Relaxed surfaces of LaSe5InSn3 (R3m)

Miller indices refer to the conventional cell with roughly a = 4.3 Å, c = 53.8 Å. A slab's termination, or an adsorbate's site, needn't be the most stable one. Unless it was free, the lattice is the bulk crystal's, which may come from another functional.

A (0001) slab (2 In, 2 La, 10 Se and 6 Sn atoms), relaxed in r2SCAN with the first 10 atoms held:
20
Lattice="4.3018 0 0 0 7.4509 0 0 0 34.1179" pbc="T T F"
Se 0 0 13.42
Se 2.151 3.725 13.42
Sn 0 2.484 14.888
Sn 2.151 6.209 14.888
Se 2.151 1.242 16.986
Se 0 4.967 16.986
Sn 0 0 18.473
Sn 2.151 3.725 18.473
Se 0 2.484 20.681
Se 2.151 6.209 20.681
In 0 0.054 8.128
Se 2.151 6.236 9.847
Se 0 2.46 9.879
Sn 2.151 1.284 11.341
Sn 0 4.922 11.311
La 2.151 1.233 22.354
La 0 4.983 22.409
Se 0 0.042 24.032
Se 2.151 3.667 24.11
In 0 2.335 25.843

A (11-20) slab (5 In, 5 La, 25 Se and 15 Sn atoms), relaxed in r2SCAN:
50
Lattice="7.4509 0 0 2.4836 18.4779 0 0 0 24.2436" pbc="T T F"
In 4.6 3.74 7.817
La 2.632 18.442 7.841
Se 2.483 1.627 7.914
Sn 7.202 10.92 7.924
Se 7.839 16.613 7.9
Se 7.385 5.916 8.046
Sn 2.127 7.339 8.014
Se 5.027 9.531 7.964
Se 2.649 13.1 8.016
Sn 4.792 14.578 7.97
Se 6.287 1.645 9.771
Se 6.25 12.994 9.762
Sn 8.788 14.772 9.825
Se 3.632 5.85 9.881
Sn 6.062 7.552 9.879
Se 8.645 9.391 9.853
Sn 3.704 11.124 9.9
Se 3.782 16.687 9.901
La 6.362 18.359 9.863
In 1.083 3.997 10.013
La 0.123 0.213 12.122
Se 2.755 1.492 12.122
In 4.776 3.997 12.122
Se 7.471 6.072 12.122
Sn 2.311 7.378 12.122
Se 5.164 9.6 12.122
Sn 7.42 10.869 12.122
Se 2.865 13.062 12.122
Sn 5.104 14.334 12.122
Se 7.747 16.898 12.122
In 1.083 3.997 14.23
Sn 3.704 11.124 14.343
Se 3.782 16.687 14.343
Se 3.632 5.85 14.362
Sn 6.062 7.552 14.364
Se 8.645 9.391 14.391
Sn 8.788 14.772 14.419
La 6.362 18.359 14.38
Se 6.287 1.645 14.472
Se 6.25 12.994 14.481
Se 7.385 5.916 16.198
Sn 2.127 7.339 16.229
Se 2.649 13.1 16.228
Se 2.483 1.627 16.33
Se 5.027 9.531 16.28
Sn 7.202 10.92 16.32
Sn 4.792 14.578 16.273
Se 7.839 16.613 16.343
In 4.6 3.74 16.426
La 2.632 18.442 16.403

A (0001) slab (1 In, 1 La, 5 Se and 3 Sn atoms), relaxed in r2SCAN with the first 4 atoms held:
10
Lattice="4.3018 0 0 -2.1509 3.7255 0 0 0 31.8949" pbc="T T F"
Se 0 0 13.42
Sn 0 2.484 14.888
Se 2.151 1.242 16.986
Sn 0 0 18.473
In 0 0 8.226
Se 0 2.484 9.938
Sn 2.151 1.242 11.615
Se 0 2.484 20.284
La 2.151 1.242 22.272
Se 0 0 23.697

A (1 0 -1 10) slab (4 In, 4 La, 20 Se and 12 Sn atoms), relaxed in r2SCAN with the first 20 atoms held:
40
Lattice="4.3018 0 0 0 22.2631 0 0 0 25.2727" pbc="T T F"
Se 2.151 7.008 10.912
In 0 4.611 11.027
Se 2.151 11.337 10.995
Sn 0 8.933 11.114
Se 2.151 15.682 11.067
Se 2.151 20.134 11.068
La 0 22.249 11.143
Se 2.151 2.073 11.236
Sn 0 13.248 11.207
Sn 0 17.609 11.269
Se 0 9.086 14.004
In 2.151 6.689 14.119
Se 0 13.415 14.087
La 2.151 2.064 14.235
Sn 2.151 11.011 14.206
Se 0 17.76 14.159
Se 0 22.212 14.16
Se 0 4.151 14.328
Sn 2.151 15.326 14.299
Sn 2.151 19.687 14.361
In 2.151 2.654 7.937
Se 0 4.838 8.1
Sn 2.151 6.775 8.155
Se 0 9.187 8.203
Sn 2.151 11.004 8.215
La 2.151 19.983 8.19
Se 0 22.042 8.201
Sn 2.151 15.357 8.282
Se 0 13.554 8.401
Se 0 17.962 8.372
Sn 0 13.06 16.935
Se 2.151 11.26 16.987
Sn 0 17.436 17.001
Sn 0 21.906 17.048
In 0 8.711 17.106
Se 2.151 15.632 17.053
Se 2.151 20.026 17.075
Se 2.151 2.17 17.223
La 0 4.316 17.206
Se 2.151 6.309 17.265

A (10-17) slab (8 In, 8 La, 40 Se and 24 Sn atoms), relaxed in r2SCAN with the first 30 atoms held:
80
Lattice="8.6036 0 0 -2.1509 20.4205 0 0 0 29.1243" pbc="T T F"
Se 2.151 17.697 12.178
Se 6.453 17.697 12.178
In 0 20.237 12.355
In 4.302 20.237 12.355
Se 0 2.203 12.605
Se 4.302 2.203 12.605
Sn 2.151 4.075 13.096
Sn 6.453 4.075 13.096
Se 0 6.469 13.342
Se 4.302 6.469 13.342
Sn 2.151 8.327 13.841
Sn 6.453 8.327 13.841
Se 0 10.754 14.071
Se 4.302 10.754 14.071
Sn 2.151 12.628 14.562
Sn 6.453 12.628 14.562
Se 0 15.154 14.746
Se 4.302 15.154 14.746
La 2.151 17.233 15.14
La 6.453 17.233 15.14
Se 0 19.282 15.549
Se 4.302 19.282 15.549
In 0 1.402 15.726
In 4.302 1.402 15.726
Se 2.151 3.789 15.976
Se 6.453 3.789 15.976
Sn 0 5.661 16.467
Sn 4.302 5.661 16.467
Se 2.151 8.055 16.713
Se 6.453 8.055 16.713
Se 0.166 10.959 7.785
Se 4.135 10.958 7.785
Sn 2.15 9.194 8.032
Se -0.116 14.715 8.926
Se 4.417 14.716 8.926
La 2.151 12.826 9.016
In 6.45 18.882 9.032
La 6.452 12.524 9.06
In 2.154 18.886 9.052
Se 2.151 0.504 9.432
Se 6.452 0.502 9.434
Sn 0.008 2.428 9.86
Sn 4.298 2.427 9.859
Se 2.15 4.806 10.177
Se 6.452 4.811 10.168
Sn -0.01 6.558 10.527
Sn 4.312 6.558 10.527
Se 2.151 9.232 10.92
Se 6.452 9.211 10.942
Sn -0.038 10.923 11.345
Sn 4.339 10.923 11.345
La -0.009 15.595 11.689
La 4.311 15.594 11.689
Se 6.453 13.464 11.945
Se 2.151 13.502 11.951
Sn -0.025 10.014 17.3
Sn 4.328 10.014 17.298
Se 6.453 12.356 17.846
Se 2.15 12.4 17.898
Sn 0.025 14.312 18.12
Sn 4.275 14.314 18.12
Se 2.154 16.978 18.191
Se 6.45 16.904 18.308
La 0.029 19.066 18.431
La 4.273 19.073 18.431
Se 0.004 0.612 18.722
Se 4.298 0.646 18.739
In 2.136 3.002 19.02
In 6.465 3.017 19.027
Se -0.013 5.491 19.21
Se 4.315 5.486 19.21
Sn 6.45 7.28 19.47
Sn 2.154 7.362 19.488
Se 0.053 9.71 19.972
Se 4.248 9.708 19.97
Sn 2.151 11.44 20.469
Sn 6.454 11.884 20.557
Se -0.168 14.061 20.814
Se 4.469 14.063 20.813
Sn 6.452 15.83 21.027
